Relaxed crystal structures

MgCdS2 (P21/c), relaxed in r2SCAN+rVV10:
{"group": "P2_1/c", "cell": {"a": 7.018, "b": 7.029, "c": 7.028, "beta": 89.46}, "sites": [["Mg", "4e", 0.156, 0.1594, 0.1626], ["Cd", "4e", 0.3464, 0.8507, 0.646], ["S", "4e", 0.3501, 0.3533, 0.3648], ["S", "4e", 0.1355, 0.6391, 0.8484]]}

Cd3BeS4 (P63mc), relaxed in r2SCAN+rVV10:
{"group": "P6_3mc", "cell": {"a": 7.879, "c": 6.503}, "sites": [["Be", "2b", "1/3", "2/3", 0], ["Cd", "6c", 0.8285, 0.1715, 0.0053], ["S", "2b", "1/3", "2/3", 0.3234], ["S", "6c", 0.8154, 0.1846, 0.3939]]}

Cd3BeS4 (Cmcm), relaxed in r2SCAN+rVV10:
{"group": "Cmcm", "cell": {"a": 9.875, "b": 9.275, "c": 7.961}, "sites": [["Be", "4c", 0, 0.1774, 0.25], ["Cd", "4c", 0, 0.8282, 0.25], ["Cd", "8e", 0.3188, 0, 0], ["S", "8g", 0.172, 0.0372, 0.25], ["S", "8f", 0, 0.3028, 0.0284]]}
